Relaxed surfaces of LuY2CuO6 (P-1)

Miller indices refer to the conventional cell with roughly a = 3.5 Å, b = 5.4 Å, c = 6.8 Å, alpha = 91.1°, beta = 102.3°, gamma = 91.5°. A slab's termination, or an adsorbate's site, needn't be the most stable one. Unless it was free, the lattice is the bulk crystal's, which may come from another functional.

A (1-10) slab (4 Cu, 4 Lu, 24 O and 8 Y atoms), relaxed in r2SCAN:
40
Lattice="6.3264 0 0 -0.7826 6.8424 0 0 0 25.8553" pbc="T T F"
O 1.951 4.475 7.688
O 5.32 6.307 7.816
O 3.289 2.369 8.184
Y 4.044 4.588 8.36
Cu 1.538 2.908 8.52
Lu 0.965 6.15 8.644
Y 5.128 1.261 8.747
O -0.215 3.533 8.891
O 1.08 1.332 9.396
O 3.113 6.4 9.359
O 3.774 3.975 10.605
O 0.843 5.729 10.704
O 5.036 1.749 11.026
Y -0.371 3.975 11.242
Cu 3.327 2.397 11.448
Lu 2.959 5.834 11.486
Y 0.708 0.777 11.661
O 1.63 3.021 11.887
O 2.898 0.852 12.35
O 5.041 5.862 12.251
O 5.631 3.424 13.506
O 2.705 5.257 13.605
O 0.572 1.255 13.969
Y 1.494 3.499 14.194
Cu 5.202 1.88 14.408
Lu 4.787 5.284 14.369
Y 2.573 0.301 14.613
O 3.493 2.528 14.83
O 0.577 5.39 15.151
O 4.754 0.301 15.25
O 1.122 2.945 16.459
O 4.633 4.718 16.496
O 2.417 0.743 16.964
Y 3.401 3.016 17.108
Lu 0.455 4.968 17.212
Cu 0.664 1.369 17.336
Y 3.702 6.53 17.495
O 5.239 1.908 17.672
O 2.426 4.812 18.04
O -0.532 6.643 18.167

A (012) slab (4 Cu, 4 Lu, 24 O and 8 Y atoms), relaxed in r2SCAN:
40
Lattice="3.5089 0 0 1.1133 12.6969 0 0 0 26.1666" pbc="T T F"
O 3.211 11.111 7.733
O 1.43 7.844 7.898
O 2.127 1.157 8.526
Y 1.448 12.097 8.538
Lu 3.2 9.081 8.566
Cu 2.544 2.822 8.892
O 3.222 4.533 8.96
Y 1.462 6.108 9.099
O 1.456 10.039 9.639
O 3.197 7.274 10.02
O 1.86 2.891 10.548
O 1.33 12.555 10.708
O 1.817 5.583 11.403
Y 3.593 4.086 11.516
Lu 1.967 0.885 11.568
Cu 2.49 7.317 11.714
Y 1.374 10.487 11.786
O 3.152 9.004 12.008
O 0.216 1.994 12.494
O 3.084 11.742 12.756
O 1.761 7.37 13.41
O 3.515 4.421 13.672
O 1.693 10.108 14.159
Y 3.471 8.625 14.381
Cu 2.355 11.795 14.453
Lu 1.765 5.531 14.599
Y 3.647 2.329 14.651
O 1.915 0.833 14.764
O 3.515 6.557 15.458
O 1.871 3.525 15.618
O 1.648 11.838 16.146
O 3.389 9.073 16.528
Y 2.269 0.307 17.067
O 0.509 1.882 17.207
Cu 1.187 3.593 17.275
O 1.604 5.258 17.64
Y 3.397 7.015 17.629
Lu 1.645 10.032 17.6
O 3.414 11.268 18.269
O 1.634 8.001 18.433
